Relaxed structures from a DFT study of interstitial He at the intrinsic stacking fault on (111) in InP (F-43m)

They can include metastable forms, forms that only their symmetry keeps from distorting, and reference structures, such as a clean host or a free molecule. Many lattices were held, and may come from another functional. Learned potentials proposed many of the starting structures, and made any amorphous part.

A periodic cell with the fault and a point defect at one site (1 He, 96 In and 96 P atoms), relaxed in r2SCAN:
193
Lattice="12.6145 -7.283 0 0 14.566 0 0 0 27.4822" pbc="T T T"
P 6.307 -3.642 2.565
P 10.513 -3.643 2.565
P 0.001 -0.001 2.566
P 4.206 -0.001 2.567
P 8.411 -0.001 2.566
P 2.104 3.64 2.567
P 6.307 3.64 2.567
P 10.512 3.64 2.565
P 0.001 7.281 2.565
P 4.206 7.282 2.566
P 8.41 7.281 2.565
P 2.103 10.924 2.565
In 8.41 -4.857 3.42
In 2.103 -1.215 3.424
In 6.308 -1.215 3.424
In 10.513 -1.215 3.423
In 0.001 2.426 3.424
In 4.206 2.427 3.426
In 8.41 2.426 3.424
In 2.104 6.068 3.424
In 6.308 6.068 3.424
In 10.513 6.068 3.423
In 0.001 9.709 3.42
In 4.205 9.71 3.423
P 6.307 -1.216 6
P 10.513 -1.218 5.998
P 0.001 2.424 6
P 4.205 2.424 6.002
P 8.409 2.424 6
P 2.103 6.066 6
P 6.306 6.066 6
P 10.511 6.065 5.998
P 0 9.708 5.994
P 4.205 9.709 5.999
P 8.409 9.708 5.994
P 2.102 13.35 6
In 8.41 -2.432 6.853
In 2.103 1.211 6.861
In 6.307 1.211 6.861
In 10.513 1.211 6.853
In 0.001 4.852 6.858
In 4.205 4.852 6.861
In 8.409 4.852 6.857
In 2.102 8.495 6.853
In 6.308 8.495 6.853
In 10.511 8.494 6.853
In 0 12.134 6.853
In 4.205 12.137 6.858
P 8.41 -2.433 9.427
P 2.102 1.211 9.437
P 6.305 1.212 9.437
P 10.514 1.212 9.427
P 0 4.852 9.433
P 4.204 4.851 9.437
P 8.408 4.852 9.433
P 12.613 4.85 9.427
P 2.099 8.497 9.427
P 6.309 8.496 9.427
P 10.508 8.495 9.427
P 4.204 12.137 9.433
In 10.512 -3.645 10.293
In 4.204 -0.004 10.305
In 8.412 -0.005 10.282
In 2.101 3.639 10.304
In 6.308 3.64 10.304
In 10.511 3.638 10.293
In 0 7.28 10.293
In 4.204 7.285 10.281
In 8.408 7.28 10.293
In 12.61 7.278 10.282
In 2.101 10.923 10.293
In 6.307 10.923 10.293
P 6.307 -3.637 12.874
P 10.514 -3.647 12.874
P 4.203 0.007 12.885
P 8.432 -0.016 12.862
P 2.106 3.638 12.885
P 6.3 3.638 12.885
P 10.506 3.636 12.874
P 0.004 7.281 12.874
P 4.202 7.312 12.861
P 8.402 7.281 12.874
P 12.587 7.268 12.862
P 2.098 10.93 12.874
In 4.203 -2.423 13.734
In 8.414 -2.436 13.739
In 2.063 1.192 13.727
In 6.343 1.192 13.726
In 10.519 1.211 13.739
In 12.606 4.848 13.739
In 0.002 4.852 13.734
In 4.203 4.899 13.725
In 8.404 4.852 13.734
In 2.097 8.505 13.738
In 6.308 8.505 13.738
In 10.5 8.494 13.739
He 4.202 2.427 14.938
P 4.203 -2.428 16.316
P 8.412 -2.43 16.319
P 12.612 -2.426 16.316
P 2.075 1.199 16.32
P 6.331 1.199 16.32
P 10.514 1.212 16.319
P 4.203 4.885 16.319
P 8.409 4.857 16.316
P 12.608 4.853 16.319
P 2.1 8.503 16.319
P 6.305 8.502 16.319
P 10.506 8.495 16.319
In 6.307 -3.637 17.175
In 10.514 -3.643 17.175
In 4.204 0.002 17.164
In 8.422 -0.008 17.186
In 2.103 3.641 17.164
In 6.304 3.641 17.164
In 10.508 3.639 17.175
In 0.002 7.283 17.175
In 4.203 7.299 17.186
In 8.404 7.283 17.175
In 12.599 7.275 17.187
In 2.1 10.929 17.175
P 6.306 -3.638 19.75
P 4.204 0.004 19.742
P 2.102 3.644 19.741
P 6.305 3.643 19.741
P 0 7.285 19.75
P 8.407 7.285 19.75
P 2.101 10.928 19.75
P 10.512 -3.64 19.75
P 8.413 0 19.758
P 10.509 3.643 19.75
P 4.203 7.29 19.758
P 12.608 7.283 19.758
In 8.408 -4.853 20.607
In 2.103 -1.21 20.606
In 6.305 -1.21 20.606
In 10.515 -1.214 20.612
In 0.001 2.431 20.606
In 4.204 2.43 20.602
In 8.406 2.431 20.606
In 12.613 2.43 20.607
In 2.102 6.07 20.606
In 6.306 6.069 20.605
In 10.507 6.069 20.612
In 4.203 9.718 20.612
P 8.408 -4.852 23.182
P 2.102 -1.21 23.181
P 6.306 -1.21 23.182
P 10.513 -1.212 23.186
P -0.001 2.431 23.181
P 4.204 2.43 23.178
P 8.408 2.431 23.182
P 12.613 2.431 23.182
P 2.102 6.071 23.181
P 6.306 6.071 23.181
P 10.509 6.071 23.186
P 4.204 9.715 23.186
In 10.511 -6.066 24.039
In 4.204 -2.423 24.041
In 8.408 -2.424 24.039
In 2.102 1.217 24.039
In 6.306 1.217 24.039
In 10.511 1.217 24.039
In 0.001 4.857 24.042
In 4.204 4.857 24.039
In 8.407 4.857 24.042
In 2.101 8.499 24.039
In 6.306 8.499 24.039
In -0.001 12.141 24.039
P 10.512 -6.068 26.615
P 4.205 -2.426 26.616
P 8.409 -2.427 26.615
P 2.103 1.215 26.614
P 6.307 1.215 26.615
P 10.512 1.214 26.615
P 0.001 4.856 26.616
P 4.205 4.856 26.614
P 8.409 4.856 26.616
P 2.102 8.498 26.615
P 6.307 8.497 26.614
P 0 12.139 26.615
In 6.307 -3.641 27.472
In 10.512 -3.641 27.472
In 0 0.001 27.472
In 4.205 0.002 27.473
In 8.409 0.001 27.472
In 2.103 3.642 27.474
In 6.307 3.642 27.473
In 10.512 3.642 27.472
In 0 7.284 27.472
In 4.205 7.284 27.472
In 8.41 7.284 27.472
In 2.103 10.926 27.472

A periodic cell with the fault and a point defect at one site (1 He, 96 In and 96 P atoms), relaxed in r2SCAN:
193
Lattice="12.6145 -7.283 0 0 14.566 0 0 0 27.4822" pbc="T T T"
P 10.5 -3.636 2.554
P 4.205 -0.001 2.557
P 8.408 0 2.565
P 12.613 -0.001 2.565
P 2.101 3.642 2.557
P 6.316 3.647 2.554
P 10.512 3.641 2.566
P 4.204 7.282 2.566
P 8.409 7.283 2.565
P 12.612 7.282 2.557
P 2.101 10.912 2.554
P 6.305 10.924 2.565
In 12.603 -4.849 3.396
In 6.305 -1.214 3.422
In 10.51 -1.213 3.423
In 4.215 2.433 3.396
In 8.41 2.428 3.423
In 12.613 2.426 3.423
In 2.101 6.068 3.422
In 6.307 6.07 3.423
In 10.512 6.07 3.422
In 4.204 9.709 3.423
In 8.407 9.711 3.423
In 2.101 13.339 3.397
P 12.595 -4.847 5.965
P 6.307 -1.216 5.998
P 10.511 -1.215 5.999
P 4.222 2.436 5.964
P 8.409 2.426 5.999
P 2.101 6.068 5.998
P 6.306 6.067 5.999
P 10.511 6.067 5.998
P -0.001 9.708 5.998
P 4.204 9.708 5.999
P 8.408 9.709 5.998
P 2.102 13.33 5.965
In 2.102 1.213 6.733
In 8.409 -2.43 6.857
In 6.306 1.212 6.854
In 10.511 1.212 6.857
In 0 4.853 6.855
In 4.203 4.853 6.854
In 8.408 4.853 6.858
In 2.102 8.495 6.858
In 6.307 8.495 6.857
In 10.511 8.495 6.854
In -0.001 12.137 6.854
In 4.204 12.137 6.855
P 2.101 1.212 9.274
P 8.411 -2.432 9.432
P 6.306 1.211 9.431
P 10.511 1.211 9.431
P -0.001 4.852 9.431
P 4.204 4.853 9.431
P 8.408 4.852 9.432
P 2.102 8.496 9.432
P 6.307 8.494 9.432
P 10.511 8.494 9.43
P 0 12.135 9.429
P 4.204 12.136 9.431
In 10.513 -3.645 10.298
In 0.014 0.005 10.268
In 4.189 0.006 10.27
In 8.409 -0.004 10.294
In 2.102 3.622 10.27
In 6.306 3.638 10.298
In 10.511 3.639 10.294
In 0 7.281 10.294
In 4.203 7.281 10.294
In 8.409 7.28 10.294
In 2.101 10.923 10.299
In 6.308 10.922 10.294
He 2.096 1.207 11.639
P 10.518 -3.648 12.88
P 0.016 0.008 12.892
P 4.185 0.01 12.894
P 8.409 -0.005 12.874
P 2.102 3.616 12.894
P 6.3 3.636 12.88
P 10.509 3.637 12.875
P 0 7.282 12.874
P 4.202 7.282 12.874
P 8.406 7.279 12.875
P 2.1 10.93 12.88
P 6.307 10.921 12.875
In 4.21 -2.42 13.731
In 8.413 -2.434 13.732
In 6.301 1.201 13.731
In 10.511 1.21 13.733
In 0.011 4.853 13.731
In 4.192 4.853 13.732
In 8.404 4.85 13.733
In 12.606 4.863 13.732
In 2.101 8.501 13.732
In 6.305 8.494 13.734
In 10.515 8.483 13.732
In 2.101 1.21 13.933
P 8.41 -2.43 16.315
P 6.309 1.212 16.317
P 10.511 1.213 16.315
P -0.001 4.856 16.317
P 4.205 4.856 16.317
P 8.408 4.853 16.315
P 12.613 4.853 16.317
P 2.102 8.497 16.315
P 6.307 8.496 16.316
P 10.51 8.495 16.317
P 4.205 12.136 16.317
P 2.102 1.214 16.466
In 6.309 -3.643 17.173
In 10.512 -3.643 17.174
In 4.236 -0.019 17.21
In 8.411 -0.003 17.172
In 6.307 3.64 17.174
In 10.51 3.639 17.172
In 2.102 3.677 17.211
In -0.001 7.285 17.172
In 4.204 7.284 17.172
In 8.407 7.281 17.172
In 12.584 7.265 17.211
In 2.102 10.924 17.174
P 6.309 -3.642 19.748
P 10.511 -3.641 19.749
P 8.41 -0.001 19.748
P 6.307 3.642 19.749
P 10.509 3.641 19.748
P 0 7.286 19.748
P 4.204 7.286 19.748
P 8.408 7.282 19.748
P 2.102 10.925 19.749
P 4.213 -0.004 19.778
P 2.102 3.652 19.778
P 12.605 7.278 19.778
In 12.61 -4.853 20.615
In 6.317 -1.219 20.619
In 10.514 -1.213 20.605
In 4.208 2.431 20.614
In 8.409 2.426 20.606
In 12.612 2.43 20.605
In 2.102 6.082 20.618
In 6.305 6.07 20.605
In 10.501 6.064 20.619
In 4.206 9.713 20.606
In 8.41 9.709 20.606
In 2.102 13.348 20.614
P 8.409 -4.855 23.181
P 12.612 -4.853 23.188
P 2.101 -1.214 23.188
P 6.31 -1.215 23.19
P 10.511 -1.212 23.18
P 4.205 2.43 23.188
P 8.409 2.428 23.181
P 12.613 2.429 23.18
P 2.102 6.074 23.19
P 6.306 6.071 23.18
P 10.508 6.068 23.19
P 4.204 9.712 23.181
In 10.509 -6.068 24.04
In 4.205 -2.428 24.04
In 8.412 -2.428 24.04
In 12.613 -2.424 24.04
In 2.102 1.215 24.04
In 6.309 1.215 24.04
In 10.511 1.215 24.039
In 4.205 4.859 24.04
In 8.406 4.855 24.041
In 12.612 4.855 24.04
In 2.102 8.501 24.04
In 6.307 8.498 24.039
P 10.509 -6.067 26.614
P 4.204 -2.428 26.614
P 8.406 -2.425 26.613
P 12.612 -2.425 26.613
P 2.101 1.215 26.614
P 6.308 1.216 26.613
P 10.511 1.215 26.614
P 4.205 4.858 26.613
P 8.411 4.858 26.613
P 12.613 4.855 26.614
P 2.101 8.495 26.613
P 6.306 8.498 26.614
In 12.612 -7.282 27.467
In 6.306 -3.641 27.472
In 10.507 -3.638 27.465
In 4.205 0.001 27.466
In 8.409 0.002 27.473
In 12.613 0.002 27.472
In 2.101 3.645 27.466
In 6.31 3.645 27.465
In 10.511 3.642 27.473
In 4.205 7.284 27.473
In 8.408 7.285 27.473
In 2.101 10.921 27.465

A periodic cell with the fault and a point defect at one site (1 He, 96 In and 96 P atoms), relaxed in r2SCAN:
193
Lattice="12.6145 -7.283 0 0 14.566 0 0 0 27.4822" pbc="T T T"
P 12.612 -7.283 2.569
P 6.306 -3.64 2.566
P 10.511 -3.641 2.565
P 4.203 0.001 2.568
P 8.409 0 2.569
P 2.101 3.643 2.567
P 6.306 3.643 2.568
P 10.51 3.642 2.566
P -0.001 7.284 2.565
P 4.203 7.285 2.569
P 8.408 7.284 2.566
P 2.101 10.926 2.566
In 8.409 -4.854 3.423
In 2.101 -1.213 3.425
In 6.306 -1.213 3.425
In 10.512 -1.214 3.424
In -0.001 2.429 3.424
In 4.204 2.429 3.425
In 8.408 2.429 3.425
In 12.613 2.429 3.423
In 2.101 6.07 3.424
In 6.306 6.07 3.425
In 10.509 6.069 3.425
In 4.204 9.713 3.424
P 8.408 -4.855 5.998
P 2.101 -1.213 6
P 6.305 -1.213 6
P 10.511 -1.214 5.999
P -0.001 2.428 6
P 4.203 2.428 6
P 8.408 2.428 6
P 12.613 2.428 5.998
P 2.101 6.069 5.999
P 6.305 6.069 6
P 10.509 6.069 5.999
P 4.203 9.712 5.999
In 10.511 -6.069 6.855
In 4.203 -2.426 6.858
In 8.408 -2.427 6.855
In 2.101 1.215 6.858
In 6.306 1.215 6.858
In 10.511 1.214 6.855
In -0.001 4.856 6.858
In 4.203 4.856 6.858
In 8.407 4.855 6.858
In 12.613 4.856 6.855
In 2.101 8.497 6.855
In 6.306 8.497 6.855
P 10.511 -6.069 9.429
P 4.203 -2.427 9.432
P 8.408 -2.427 9.429
P 2.101 1.215 9.433
P 6.305 1.214 9.433
P 10.51 1.214 9.429
P -0.001 4.855 9.432
P 4.203 4.855 9.433
P 8.408 4.855 9.432
P 12.613 4.856 9.429
P 2.101 8.497 9.429
P 6.306 8.497 9.429
In 12.613 -7.283 10.291
In 6.307 -3.642 10.29
In 10.51 -3.641 10.29
In 4.203 0.001 10.297
In 8.409 0 10.292
In 12.613 0.001 10.29
In 2.101 3.642 10.297
In 6.306 3.642 10.297
In 10.512 3.641 10.29
In 4.204 7.284 10.292
In 8.409 7.284 10.29
In 2.1 10.924 10.29
P 6.308 -3.643 12.871
P 10.508 -3.643 12.87
P 4.203 0.001 12.878
P 8.41 -0.001 12.872
P 12.613 0.003 12.87
P 2.102 3.641 12.878
P 6.304 3.641 12.878
P 10.513 3.64 12.871
P 4.203 7.284 12.872
P 8.408 7.286 12.87
P 12.612 7.282 12.872
P 2.098 10.923 12.87
In 10.511 -6.07 13.734
In 8.408 -2.428 13.734
In 12.61 -2.426 13.722
In 2.097 1.211 13.741
In 6.31 1.211 13.74
In 10.51 1.214 13.734
In 4.203 4.86 13.741
In 8.41 4.857 13.723
In 12.613 4.855 13.734
In 2.101 8.496 13.734
In 6.305 8.496 13.734
In 4.203 12.135 13.722
P 10.515 -6.067 16.315
P 8.403 -2.427 16.315
P 12.583 -2.412 16.304
P 2.102 1.214 16.318
P 6.304 1.212 16.318
P 10.507 1.216 16.315
P 4.203 4.853 16.318
P 8.437 4.871 16.304
P 2.1 8.49 16.315
P 6.307 8.49 16.315
P 0.003 12.139 16.316
P 4.203 12.102 16.304
In 10.499 -3.643 17.177
In 4.204 -0.051 17.157
In 0.003 0.002 17.172
In 8.404 0.001 17.172
In 12.608 0.009 17.177
In 10.522 3.64 17.177
In 2.058 3.665 17.157
In 6.348 3.664 17.157
In 4.203 7.277 17.172
In 8.414 7.292 17.177
In 2.095 10.914 17.177
In 6.312 10.914 17.177
He 4.205 2.428 18.037
P 0.002 0 19.749
P 4.204 -0.001 19.749
P 8.406 0 19.748
P 2.101 3.641 19.75
P 6.307 3.64 19.749
P 4.205 7.278 19.748
P 10.51 -3.642 19.751
P 12.613 -0.001 19.751
P 10.512 3.641 19.75
P 8.41 7.282 19.75
P 2.102 10.922 19.751
P 6.306 10.922 19.75
In 8.409 -4.856 20.608
In 2.106 -1.215 20.607
In 6.302 -1.215 20.607
In 10.508 -1.213 20.605
In 0.001 2.43 20.607
In 8.407 2.43 20.607
In 2.1 6.065 20.607
In 6.309 6.064 20.606
In 10.515 6.07 20.605
In -0.001 9.71 20.609
In 4.204 9.705 20.605
In 4.203 2.427 20.659
P 8.41 -4.855 23.184
P 2.102 -1.214 23.183
P 6.308 -1.215 23.183
P 10.513 -1.214 23.181
P -0.001 2.427 23.183
P 4.205 2.428 23.22
P 8.411 2.428 23.183
P 2.103 6.071 23.183
P 6.308 6.07 23.183
P 10.512 6.069 23.181
P 0 9.711 23.184
P 4.205 9.712 23.181
In 10.512 -6.07 24.04
In 4.205 -2.427 24.04
In 8.411 -2.427 24.04
In 2.094 1.209 24.05
In 6.317 1.209 24.05
In 10.513 1.213 24.041
In 0.001 4.856 24.04
In 4.205 4.866 24.049
In 8.41 4.856 24.04
In 2.104 8.498 24.04
In 6.307 8.498 24.04
In -0.001 12.139 24.041
P 10.511 -6.068 26.616
P 4.204 -2.426 26.615
P 8.41 -2.427 26.616
P 2.099 1.214 26.623
P 6.309 1.214 26.623
P 10.512 1.215 26.616
P -0.001 4.857 26.615
P 4.204 4.859 26.623
P 8.409 4.857 26.616
P 12.613 4.857 26.616
P 2.102 8.499 26.616
P 6.306 8.499 26.616
In 6.307 -3.639 27.473
In 10.512 -3.641 27.473
In 4.204 0 27.475
In 8.412 0 27.477
In 2.101 3.644 27.475
In 6.308 3.644 27.475
In 10.511 3.642 27.473
In 0 7.284 27.473
In 4.204 7.288 27.477
In 8.408 7.285 27.473
In 12.611 7.283 27.477
In 2.102 10.927 27.473

A periodic cell with the fault and a point defect at one site (1 He, 96 In and 96 P atoms), relaxed in r2SCAN:
193
Lattice="12.6145 -7.283 0 0 14.566 0 0 0 27.4822" pbc="T T T"
He 2.103 1.214 1.707
P 10.51 -3.64 2.566
P 4.238 -0.019 2.582
P 8.417 -0.002 2.565
P 12.612 0.009 2.566
P 6.308 3.643 2.566
P 10.505 3.637 2.566
P 2.101 3.681 2.58
P 4.206 7.291 2.566
P 8.401 7.282 2.565
P 12.581 7.264 2.58
P 2.102 10.923 2.566
P 6.312 10.92 2.565
In 12.61 -4.853 3.428
In 6.33 -1.226 3.435
In 10.517 -1.213 3.425
In 4.207 2.432 3.429
In 8.406 2.423 3.425
In 12.61 2.433 3.425
In 2.102 6.097 3.435
In 6.302 6.07 3.425
In 10.489 6.057 3.435
In 4.207 9.716 3.425
In 8.411 9.707 3.425
In 2.102 13.347 3.429
P 8.408 -4.855 6
P 12.611 -4.853 6.003
P 2.101 -1.214 6.004
P 6.311 -1.216 6.008
P 10.511 -1.213 6.001
P 4.204 2.429 6.004
P 8.407 2.428 6.001
P 12.612 2.43 6.001
P 2.101 6.077 6.008
P 6.304 6.07 6.001
P 10.505 6.068 6.008
P 4.203 9.713 6.001
In 10.509 -6.069 6.86
In 4.205 -2.426 6.86
In 8.412 -2.429 6.863
In 2.1 1.215 6.858
In 6.306 1.214 6.86
In 10.51 1.215 6.858
In -0.001 4.858 6.86
In 4.202 4.857 6.86
In 8.403 4.854 6.863
In 12.611 4.857 6.86
In 2.101 8.503 6.863
In 6.305 8.498 6.858
P 10.51 -6.068 9.435
P 4.203 -2.427 9.434
P 8.409 -2.428 9.436
P 12.613 -2.426 9.434
P 2.1 1.215 9.433
P 6.305 1.215 9.434
P 10.51 1.215 9.432
P 4.202 4.857 9.435
P 8.406 4.856 9.436
P 12.612 4.856 9.434
P 2.1 8.5 9.437
P 6.305 8.498 9.432
In 12.613 -7.282 10.295
In 6.306 -3.641 10.295
In 10.511 -3.641 10.297
In 4.203 0.001 10.295
In 8.408 0.001 10.295
In 12.612 0.001 10.295
In 2.1 3.642 10.295
In 6.304 3.642 10.297
In 10.51 3.642 10.295
In 4.203 7.285 10.295
In 8.407 7.284 10.295
In 2.1 10.927 10.297
P 12.613 -7.283 12.876
P 6.306 -3.641 12.875
P 10.511 -3.641 12.877
P 4.203 0 12.876
P 8.408 0 12.875
P 12.612 0 12.876
P 2.101 3.641 12.876
P 6.305 3.642 12.877
P 10.51 3.642 12.876
P 4.203 7.283 12.876
P 8.408 7.284 12.876
P 2.101 10.925 12.877
In 10.51 -6.069 13.736
In 4.203 -2.427 13.736
In 8.407 -2.427 13.735
In 12.613 -2.427 13.736
In 2.101 1.214 13.736
In 6.305 1.214 13.736
In 10.51 1.214 13.737
In 4.202 4.856 13.736
In 8.408 4.856 13.735
In 12.612 4.856 13.736
In 2.1 8.497 13.735
In 6.305 8.497 13.737
P 10.512 -6.07 16.316
P 4.205 -2.428 16.316
P 8.408 -2.427 16.316
P 2.102 1.213 16.317
P 6.307 1.213 16.317
P 10.512 1.214 16.317
P 0 4.855 16.317
P 4.205 4.855 16.317
P 8.41 4.856 16.316
P 2.102 8.495 16.316
P 6.307 8.497 16.317
P 0 12.138 16.317
In 6.307 -3.642 17.173
In 10.511 -3.641 17.17
In 0 0 17.172
In 4.205 -0.001 17.172
In 8.409 0 17.173
In 2.102 3.642 17.172
In 6.308 3.642 17.17
In 10.512 3.641 17.173
In 0 7.283 17.173
In 4.205 7.283 17.173
In 8.409 7.283 17.173
In 2.102 10.923 17.17
P 6.307 -3.642 19.748
P 10.51 -3.641 19.744
P 0 -0.001 19.746
P 4.206 -0.001 19.746
P 8.41 0 19.748
P 2.103 3.641 19.746
P 6.311 3.642 19.744
P 10.513 3.641 19.748
P 0 7.281 19.748
P 4.206 7.282 19.748
P 8.411 7.283 19.747
P 2.103 10.921 19.744
In 8.41 -4.856 20.604
In 12.612 -4.854 20.599
In 6.308 -1.214 20.605
In 10.512 -1.214 20.604
In 4.209 2.429 20.599
In 8.411 2.427 20.605
In 2.103 6.068 20.605
In 6.309 6.069 20.604
In 10.513 6.069 20.605
In 0.001 9.709 20.604
In 4.205 9.71 20.605
In 2.103 13.348 20.599
P 8.41 -4.856 23.18
P 12.611 -4.853 23.172
P 6.308 -1.214 23.18
P 10.512 -1.214 23.179
P 4.211 2.43 23.172
P 8.411 2.428 23.18
P 2.104 6.068 23.18
P 6.309 6.069 23.18
P 10.514 6.068 23.18
P 0.001 9.709 23.18
P 4.206 9.71 23.18
P 2.103 13.347 23.172
In 10.513 -6.069 24.037
In 4.206 -2.428 24.037
In 8.411 -2.428 24.038
In 2.104 1.214 24.009
In 6.309 1.214 24.037
In 10.513 1.213 24.038
In 0 4.855 24.037
In 4.207 4.855 24.037
In 8.411 4.855 24.038
In 2.104 8.496 24.038
In 6.308 8.496 24.038
In 0.002 12.137 24.036
P 10.509 -6.069 26.612
P 4.206 -2.429 26.612
P 8.411 -2.428 26.613
P 2.102 1.213 26.572
P 6.309 1.214 26.613
P 10.513 1.214 26.613
P -0.001 4.857 26.612
P 4.206 4.857 26.613
P 8.409 4.855 26.613
P 2.103 8.498 26.614
P 6.308 8.498 26.613
P -0.001 12.135 26.612
In 6.309 -3.641 27.471
In 10.513 -3.641 27.472
In 4.209 -0.002 27.47
In 8.411 0 27.472
In 2.102 3.646 27.469
In 6.307 3.641 27.472
In 10.511 3.641 27.472
In 0.001 7.285 27.472
In 4.206 7.285 27.472
In 8.408 7.282 27.472
In 12.61 7.28 27.468
In 2.103 10.925 27.472

A periodic cell with the fault and a point defect at one site (1 He, 96 In and 96 P atoms), relaxed in r2SCAN:
193
Lattice="12.6145 -7.283 0 0 14.566 0 0 0 27.4822" pbc="T T T"
P 6.305 -3.642 2.566
P 10.511 -3.642 2.566
P 0 0 2.564
P 4.203 0 2.566
P 8.407 0 2.564
P 2.101 3.641 2.567
P 6.305 3.64 2.567
P 10.51 3.641 2.566
P -0.001 7.282 2.566
P 4.203 7.281 2.564
P 8.408 7.282 2.566
P 2.101 10.925 2.566
In 2.101 -1.213 3.424
In 6.306 -1.213 3.424
In 10.509 -1.213 3.421
In 0 2.427 3.424
In 4.203 2.427 3.428
In 8.407 2.426 3.424
In 12.613 2.427 3.422
In 2.102 6.068 3.424
In 6.305 6.068 3.424
In 10.513 6.07 3.421
In 4.203 9.708 3.42
In 8.408 9.71 3.422
P 2.101 -1.213 6
P 6.305 -1.214 6
P 10.505 -1.213 5.995
P 0 2.425 6
P 4.203 2.426 6.004
P 8.405 2.425 6
P 12.612 2.426 5.998
P 2.102 6.066 6
P 6.303 6.066 6
P 10.515 6.07 5.995
P 4.203 9.702 5.995
P 8.408 9.709 5.998
In 12.608 -2.427 6.844
In 8.413 4.856 6.844
In 4.203 12.131 6.844
In 10.511 -6.069 6.857
In 8.405 -2.43 6.857
In 2.102 1.213 6.868
In 6.304 1.212 6.867
In 10.51 1.214 6.857
In 4.203 4.852 6.867
In 2.099 8.493 6.857
In 6.307 8.493 6.857
In 0 12.136 6.857
P 10.514 -6.068 9.432
P 8.403 -2.429 9.432
P 12.589 -2.416 9.419
P 2.106 1.215 9.442
P 6.3 1.214 9.441
P 10.506 1.215 9.432
P 4.203 4.846 9.441
P 8.432 4.867 9.418
P 2.099 8.489 9.431
P 6.307 8.489 9.432
P 0.003 12.137 9.432
P 4.203 12.107 9.418
In 10.502 -3.642 10.297
In 0.002 -0.001 10.293
In 4.203 -0.046 10.285
In 8.404 -0.001 10.293
In 12.607 0.004 10.297
In 10.519 3.641 10.297
In 2.064 3.66 10.286
In 6.343 3.661 10.284
In 4.203 7.276 10.293
In 8.413 7.287 10.297
In 2.098 10.914 10.297
In 6.308 10.913 10.297
He 4.208 2.428 11.492
P 10.506 -3.64 12.877
P 4.203 -0.032 12.878
P 8.41 -0.002 12.874
P 12.608 0.001 12.877
P 10.515 3.644 12.877
P 2.073 3.656 12.879
P 6.331 3.654 12.877
P 4.204 7.282 12.874
P 8.413 7.284 12.877
P 12.612 7.281 12.875
P 2.101 10.917 12.877
P 6.305 10.918 12.877
In 10.513 -6.067 13.738
In 8.403 -2.429 13.738
In 2.103 1.214 13.726
In 6.304 1.212 13.726
In 10.509 1.217 13.738
In 4.202 4.852 13.726
In 2.099 8.491 13.738
In 6.308 8.491 13.738
In 0.003 12.137 13.738
In 12.597 -2.42 13.752
In 8.42 4.861 13.75
In 4.203 12.12 13.751
P 10.514 -6.067 16.319
P 8.408 -2.427 16.319
P 12.61 -2.425 16.329
P 2.104 1.215 16.31
P 6.307 1.215 16.309
P 10.511 1.216 16.319
P 4.206 4.854 16.31
P 8.414 4.858 16.328
P 2.102 8.495 16.319
P 6.308 8.495 16.319
P 0.003 12.139 16.319
P 4.205 12.134 16.328
In 10.509 -3.64 17.179
In 0.003 0.002 17.172
In 4.206 0.002 17.169
In 8.407 0.002 17.172
In 12.613 0.004 17.179
In 2.104 3.641 17.169
In 6.307 3.641 17.17
In 10.516 3.642 17.179
In 4.206 7.28 17.172
In 8.412 7.286 17.178
In 2.102 10.922 17.179
In 6.309 10.922 17.179
P 0.003 0.003 19.748
P 4.206 0.003 19.746
P 8.41 0.003 19.748
P 2.104 3.643 19.745
P 6.308 3.643 19.746
P 4.206 7.284 19.748
P 6.309 -3.641 19.753
P 10.512 -3.639 19.753
P 10.515 3.644 19.753
P 0 7.286 19.753
P 8.412 7.286 19.753
P 2.103 10.925 19.753
In 8.411 -4.854 20.612
In 2.105 -1.211 20.606
In 6.308 -1.211 20.606
In 10.512 -1.211 20.608
In 0.002 2.43 20.605
In 4.206 2.43 20.604
In 8.41 2.43 20.606
In 2.104 6.07 20.605
In 6.309 6.07 20.606
In 10.515 6.072 20.607
In 0.001 9.713 20.612
In 4.206 9.711 20.608
P 8.41 -4.853 23.186
P 2.104 -1.211 23.181
P 6.308 -1.211 23.181
P 10.513 -1.211 23.183
P 0.001 2.43 23.181
P 4.206 2.43 23.18
P 8.41 2.43 23.182
P 2.104 6.071 23.181
P 6.308 6.071 23.182
P 10.514 6.072 23.182
P 0.001 9.712 23.186
P 4.206 9.712 23.183
In 10.514 -6.067 24.04
In 4.206 -2.425 24.039
In 8.41 -2.425 24.041
In 2.104 1.216 24.039
In 6.308 1.217 24.039
In 10.512 1.216 24.041
In 0.001 4.857 24.039
In 4.206 4.857 24.039
In 8.411 4.858 24.039
In 2.104 8.498 24.041
In 6.308 8.498 24.041
In 0.002 12.141 24.04
P 10.512 -6.068 26.616
P 4.205 -2.426 26.615
P 8.409 -2.427 26.616
P 2.103 1.215 26.614
P 6.306 1.215 26.614
P 10.512 1.215 26.616
P 0 4.856 26.615
P 4.205 4.856 26.614
P 8.409 4.856 26.615
P 2.102 8.498 26.616
P 6.307 8.498 26.616
P 0 12.139 26.615
In 6.307 -3.64 27.473
In 10.512 -3.641 27.473
In 0.001 0.001 27.471
In 4.205 0.002 27.473
In 8.408 0.001 27.471
In 2.103 3.642 27.473
In 6.307 3.642 27.473
In 10.512 3.643 27.473
In 0 7.284 27.473
In 4.205 7.283 27.471
In 8.409 7.284 27.473
In 2.102 10.926 27.473
